Relaxed point defects in Ga3SiCN3 (Pm)

Each is one defect in a periodic cell, named by the atoms that it adds and removes. Nearby atoms may have rearranged, and its site needn't be the most stable one. Unless it was free, the lattice is the bulk crystal's, which may come from another functional.

Sb in place of one Si atom (C8Ga24N24SbSi7, charge -1), loosely relaxed in r2SCAN:
64
Lattice="-5.1097 6.2905 -5.4564 -5.1097 -6.2905 -5.4564 -5.173 6.2905 5.4568" pbc="T T T"
N -8.45 -1.612 -8.211
Si -10.532 1.574 -8.161
N -8.567 1.574 -8.173
Ga -7.805 0.009 -7.272
Ga -7.806 3.139 -7.27
C -10.715 3.265 -7.276
Ga -12.702 3.223 -7.223
N -13.445 6.249 -5.455
Ga -10.215 -0.019 -5.409
N -8.278 -0.004 -5.375
Ga -5.129 -0.032 -5.435
N -8.279 3.149 -5.372
Ga -10.216 3.165 -5.408
Ga -5.129 3.178 -5.434
N -8.319 6.303 -5.435
N -5.604 -4.717 -4.527
Ga -7.692 -1.601 -4.49
Ga -7.667 1.572 -4.489
Ga -12.816 4.713 -4.508
Ga -7.691 4.746 -4.49
N -5.722 -1.6 -4.392
N -10.862 1.573 -4.41
N -5.699 1.573 -4.428
N -10.851 4.739 -4.397
N -5.721 4.746 -4.392
N -3.341 -1.532 -2.755
Sb -10.174 7.864 -2.765
N -8.517 -1.594 -2.714
Si -5.109 -1.546 -2.717
Si -10.287 1.573 -2.726
N -8.507 1.573 -2.72
Si -5.137 1.573 -2.744
N -3.357 1.573 -2.735
Si -10.304 4.699 -2.707
N -8.516 4.739 -2.714
Si -5.109 4.693 -2.717
N -7.348 7.865 -2.682
C -5.738 0.016 -1.956
C -5.737 3.131 -1.956
C -10.878 3.129 -1.925
Ga -7.723 -0.002 -1.83
Ga -2.579 0.007 -1.824
Ga -7.723 3.148 -1.83
Ga -2.58 3.138 -1.824
C -11.005 6.156 -1.82
Ga -7.593 6.215 -1.769
C -5.606 6.173 -1.82
C -11.006 9.573 -1.82
Ga -5.177 0.002 -0.052
Ga -5.177 3.145 -0.052
N -3.21 3.133 0.021
Ga -10.27 3.162 -0.029
N -8.335 3.188 0.001
N -8.341 6.293 0.025
N -8.341 9.435 0.026
N -5.943 1.573 0.824
Ga -7.874 1.573 0.95
Ga -2.49 1.573 0.908
Ga -7.706 4.724 0.948
Ga -7.726 7.863 0.939
N -5.741 4.699 1.058
Si -5.195 4.739 2.748
C -5.768 6.308 3.532
Ga -5.16 6.275 5.427

Sb in place of one Si atom (C8Ga24N24SbSi7, charge -3), loosely relaxed in r2SCAN:
64
Lattice="-5.1097 6.2905 -5.4564 -5.1097 -6.2905 -5.4564 -5.173 6.2905 5.4568" pbc="T T T"
N -8.469 -1.616 -8.208
Si -10.52 1.574 -8.184
N -8.561 1.573 -8.191
Ga -7.812 0.005 -7.282
Ga -7.811 3.14 -7.283
C -10.715 3.269 -7.287
Ga -12.712 3.204 -7.208
N -13.474 6.237 -5.456
Ga -10.226 -0.026 -5.425
N -8.294 0.004 -5.376
N -8.292 3.14 -5.376
Ga -10.223 3.175 -5.422
N -8.304 6.287 -5.45
N -5.622 -4.718 -4.547
Ga -7.68 -1.59 -4.497
Ga -7.672 1.572 -4.483
Ga -12.801 4.736 -4.489
Ga -7.677 4.734 -4.497
N -5.72 -1.578 -4.398
N -10.856 1.573 -4.417
N -5.725 1.573 -4.407
N -10.835 4.742 -4.413
N -5.717 4.722 -4.4
N -3.359 -1.528 -2.752
N -8.52 -1.594 -2.716
Si -5.121 -1.537 -2.725
Si -10.288 1.573 -2.728
N -8.508 1.573 -2.714
Si -5.157 1.573 -2.733
N -3.372 1.573 -2.735
Si -10.319 4.703 -2.721
N -8.519 4.74 -2.717
Si -5.122 4.683 -2.727
N -7.277 7.867 -2.673
Sb -9.976 7.862 -2.49
C -5.738 0.01 -1.948
C -10.876 3.12 -1.945
C -5.737 3.136 -1.948
Ga -7.721 -0.008 -1.816
Ga -2.575 0.003 -1.831
Ga -2.576 3.142 -1.831
Ga -7.721 3.155 -1.817
C -11.059 6.091 -1.839
Ga -7.605 6.235 -1.753
C -5.608 6.169 -1.835
C -11.058 9.635 -1.843
Ga -10.265 9.399 -0.053
Ga -5.18 0.048 -0.019
Ga -5.182 3.101 -0.02
N -3.197 3.148 0.006
Ga -10.295 3.169 -0.035
N -8.367 3.2 -0.002
Ga -10.267 6.326 -0.05
N -8.298 6.263 0.063
N -8.296 9.464 0.062
N -5.979 1.575 0.777
Ga -7.838 1.574 0.923
Ga -7.726 7.864 0.939
Ga -2.585 1.573 0.954
Ga -7.693 4.701 0.966
N -5.726 4.698 1.041
Si -5.21 4.735 2.734
C -5.765 6.317 3.513
Ga -5.184 6.268 5.422

Sb in place of one Si atom (C8Ga24N24SbSi7, charge -2, atomic moments summing to 0.5 μB), loosely relaxed in r2SCAN:
64
Lattice="-5.1097 6.2905 -5.4564 -5.1097 -6.2905 -5.4564 -5.173 6.2905 5.4568" pbc="T T T"
N -8.462 -1.615 -8.213
Si -10.53 1.574 -8.173
N -8.576 1.573 -8.176
Ga -7.81 0.005 -7.278
Ga -7.811 3.141 -7.277
C -10.718 3.268 -7.281
Ga -12.714 3.211 -7.22
N -13.456 6.247 -5.457
Ga -10.219 -0.022 -5.417
N -8.283 -0.001 -5.377
N -8.284 3.147 -5.375
Ga -10.22 3.169 -5.415
N -8.309 6.295 -5.449
N -5.614 -4.718 -4.541
Ga -7.688 -1.597 -4.494
Ga -7.665 1.573 -4.492
Ga -12.81 4.722 -4.503
Ga -7.688 4.743 -4.493
N -5.722 -1.589 -4.393
N -10.861 1.573 -4.415
N -5.703 1.573 -4.424
N -10.845 4.739 -4.406
N -5.722 4.734 -4.394
N -3.352 -1.53 -2.757
N -8.519 -1.592 -2.715
Si -5.117 -1.54 -2.718
Si -10.283 1.573 -2.73
N -8.502 1.573 -2.723
Si -5.142 1.573 -2.74
N -3.361 1.573 -2.737
Si -10.312 4.699 -2.715
N -8.519 4.738 -2.714
Si -5.117 4.687 -2.719
N -7.308 7.866 -2.682
Sb -10.071 7.862 -2.636
C -5.736 0.017 -1.945
C -10.875 3.121 -1.936
C -5.735 3.129 -1.945
Ga -7.721 -0.003 -1.825
Ga -2.575 0.003 -1.833
Ga -7.721 3.15 -1.825
Ga -2.575 3.144 -1.832
C -11.033 6.12 -1.83
Ga -7.606 6.228 -1.765
C -5.61 6.17 -1.827
C -11.034 9.607 -1.832
Ga -5.174 0.028 -0.024
Ga -5.175 3.119 -0.025
N -3.2 3.14 0.009
Ga -10.279 3.166 -0.034
N -8.347 3.19 0
Ga -10.291 6.279 -0.01
N -8.327 6.279 0.038
Ga -10.292 9.448 -0.011
N -8.328 9.447 0.039
Ga -7.86 1.573 0.948
N -5.951 1.574 0.853
Ga -2.528 1.573 0.923
Ga -7.728 7.864 0.934
Ga -7.7 4.714 0.954
N -5.734 4.7 1.05
Si -5.202 4.739 2.741
C -5.765 6.315 3.521
Ga -5.169 6.271 5.423

Sb in place of one Si atom (C8Ga24N24SbSi7, atomic moments summing to 0.7 μB), loosely relaxed in r2SCAN:
64
Lattice="-5.1097 6.2905 -5.4564 -5.1097 -6.2905 -5.4564 -5.173 6.2905 5.4568" pbc="T T T"
N -8.459 -1.581 -8.185
Si -10.241 1.574 -8.17
N -8.447 1.573 -8.183
C -10.772 3.166 -7.341
Ga -7.734 -0.021 -7.248
Ga -12.739 3.204 -7.213
Ga -7.734 3.168 -7.248
Ga -5.135 -3.133 -5.479
N -13.484 6.249 -5.455
Ga -10.235 -0.001 -5.434
N -8.292 0 -5.396
Ga -5.098 -0.03 -5.409
Ga -10.235 3.148 -5.434
N -8.293 3.147 -5.395
Ga -5.099 3.177 -5.41
N -8.298 6.303 -5.429
Ga -7.692 -1.586 -4.494
Ga -7.673 1.573 -4.493
Ga -12.819 4.732 -4.493
Ga -7.692 4.733 -4.494
N -5.675 -4.717 -4.419
N -5.727 -1.6 -4.4
N -10.852 1.573 -4.411
N -5.702 1.573 -4.424
N -10.847 4.732 -4.407
N -5.726 4.747 -4.4
Sb -10.219 7.862 -2.826
N -8.499 -1.586 -2.715
Si -5.126 -1.576 -2.733
N -3.35 -1.563 -2.729
Si -10.281 1.574 -2.728
N -8.499 1.574 -2.722
Si -5.14 1.573 -2.736
N -3.362 1.574 -2.726
Si -10.278 4.684 -2.718
N -8.499 4.732 -2.715
Si -5.126 4.722 -2.733
N -8.14 7.865 -2.623
C -5.734 -0.013 -1.961
C -5.735 3.16 -1.961
C -10.88 3.126 -1.927
C -5.663 6.272 -1.886
Ga -7.722 0 -1.824
Ga -2.582 0.007 -1.824
Ga -7.722 3.147 -1.823
Ga -2.582 3.14 -1.823
C -10.931 6.158 -1.807
Ga -7.629 6.234 -1.758
C -10.931 9.567 -1.809
Ga -5.152 -0.015 -0.067
Ga -5.153 3.163 -0.067
Ga -0.025 -0.01 -0.023
N -3.189 3.134 0.029
N -8.376 3.189 0.002
N -8.317 6.283 0.054
N -8.318 9.446 0.055
N -5.963 1.574 0.697
Ga -7.855 1.574 0.876
Ga -2.531 1.574 0.957
Ga -7.709 4.706 0.963
N -5.737 4.707 1.05
Ga -7.711 7.864 0.959
Si -5.169 4.753 2.739
C -5.769 6.311 3.529

Sb in place of one Si atom (C20Ga60N60SbSi19, charge +1), relaxed in r2SCAN:
160
Lattice="0 12.581 0 -10.251 6.2905 -5.4562 -5.2046 6.2905 10.9134" pbc="T T T"
Si -5.135 4.653 -2.725
Si -10.28 7.864 -2.729
N -8.475 7.863 -2.728
Sb -5.165 7.864 -2.689
Si -10.293 11.014 -2.728
N -8.509 11.023 -2.733
Si -5.134 11.075 -2.725
Si -10.286 14.154 -2.725
N -8.502 14.154 -2.729
Si -5.136 14.154 -2.729
Si -10.293 17.294 -2.728
N -8.509 17.284 -2.733
C -10.865 9.434 -1.914
C -10.878 12.583 -1.915
C -5.734 12.609 -1.906
C -10.878 15.726 -1.914
C -5.734 15.701 -1.905
C -10.864 18.875 -1.914
C -5.803 6.131 -1.808
Ga -7.798 6.254 -1.795
Ga -7.797 9.472 -1.795
C -5.803 9.597 -1.808
Ga -7.727 12.591 -1.818
Ga -7.727 15.716 -1.818
N -3.183 3.144 0.032
N -3.188 6.288 0.033
Ga -10.298 9.435 0.004
N -3.188 9.435 0.034
Ga -10.284 12.582 -0.009
N -8.326 12.581 0.029
Ga -5.141 12.593 0.005
N -3.184 12.58 0.033
Ga -10.284 15.728 -0.009
N -8.326 15.725 0.029
Ga -5.14 15.716 0.005
Ga -10.298 18.875 0.003
N -8.341 6.289 0.05
Ga -5.137 6.254 0.074
N -8.341 9.437 0.051
Ga -5.137 9.471 0.075
Ga -12.854 11.012 0.949
Ga -12.859 14.155 0.949
Ga -12.853 17.296 0.948
N -0.595 1.573 1.038
Ga -2.576 4.712 0.963
N -0.608 4.72 1.04
Ga -7.728 7.863 0.962
N -5.747 7.863 1.044
Ga -2.57 7.862 0.959
N -0.6 7.862 1.039
N -10.883 11.008 1.033
Ga -7.723 11.016 0.96
Ga -2.576 11.012 0.963
N -0.608 11.005 1.04
N -10.884 14.155 1.031
Ga -7.716 14.153 0.95
Ga -2.574 14.153 0.957
N -10.883 17.301 1.033
Ga -7.722 17.291 0.959
Ga -12.857 20.445 0.958
N -10.887 20.445 1.046
N -5.748 4.694 1.067
N -5.748 11.032 1.067
N -5.743 14.154 1.051
N -3.388 4.716 2.737
N -8.528 7.863 2.739
Si -5.172 7.864 2.743
N -3.39 7.863 2.73
N -13.664 11.007 2.725
Si -10.313 11.004 2.718
N -8.529 11.009 2.735
N -3.388 11.01 2.738
N -13.67 14.152 2.73
Si -10.312 14.155 2.715
N -8.528 14.154 2.73
Si -5.169 14.154 2.741
N -3.384 14.154 2.734
N -13.663 17.298 2.724
Si -10.313 17.305 2.718
N -8.529 17.298 2.734
N -13.661 20.443 2.738
Si -10.312 20.445 2.733
Si -5.172 4.71 2.752
Si -5.171 11.017 2.752
C -5.763 6.291 3.55
C -10.902 9.438 3.543
C -5.762 9.437 3.549
C -10.909 12.576 3.515
C -10.908 15.734 3.515
C -10.902 18.871 3.544
Ga -2.608 3.144 3.642
Ga -2.615 6.292 3.643
Ga -7.752 9.437 3.642
Ga -2.615 9.434 3.643
Ga -12.897 12.576 3.626
Ga -7.748 12.582 3.634
C -5.76 12.586 3.559
Ga -2.608 12.584 3.642
Ga -12.896 15.728 3.626
Ga -7.748 15.727 3.634
C -5.76 15.723 3.559
Ga -12.891 18.867 3.639
Ga -7.753 18.87 3.643
Ga -12.891 22.017 3.639
Ga -10.311 9.433 5.448
Ga -10.306 12.545 5.392
Ga -10.306 15.766 5.392
Ga -10.311 18.878 5.448
Ga -5.173 6.292 5.459
N -3.218 6.291 5.488
N -8.357 9.438 5.492
Ga -5.173 9.436 5.458
N -3.218 9.435 5.488
N -13.517 12.561 5.473
N -8.357 12.583 5.49
Ga -5.154 12.579 5.457
N -3.204 12.581 5.489
N -13.517 15.743 5.473
N -8.357 15.725 5.49
Ga -5.155 15.731 5.457
N -3.204 15.727 5.489
Ga -15.44 18.87 5.462
N -13.488 18.872 5.491
N -8.357 18.869 5.492
Ga -15.441 22.016 5.462
N -13.488 22.014 5.491
N -10.986 14.155 6.319
Ga -7.746 7.864 6.408
Ga -12.891 11.006 6.407
Ga -7.741 11.007 6.409
Ga -12.964 14.153 6.355
Ga -7.688 14.155 6.363
Ga -12.891 17.3 6.407
Ga -7.741 17.301 6.41
Ga -12.884 20.443 6.41
N -5.775 7.864 6.499
N -10.913 11.015 6.506
N -5.772 11.013 6.5
N -5.742 14.155 6.498
N -10.913 17.294 6.506
N -5.772 17.296 6.501
N -10.911 20.445 6.498
Si -5.202 7.864 8.186
N -8.563 11.01 8.192
Si -5.191 11.004 8.185
N -8.369 14.153 8.196
Si -5.188 14.154 8.193
N -8.562 17.296 8.193
Si -5.191 17.304 8.186
N -8.559 20.444 8.187
C -5.796 6.291 8.996
C -5.796 9.437 8.995
C -5.761 12.573 9.009
C -5.761 15.735 9.01
Ga -7.781 9.426 9.098
Ga -7.724 12.534 9.124
Ga -7.724 15.771 9.125
Ga -7.781 18.88 9.099
Ga -5.22 9.445 10.901
Ga -5.221 18.863 10.902
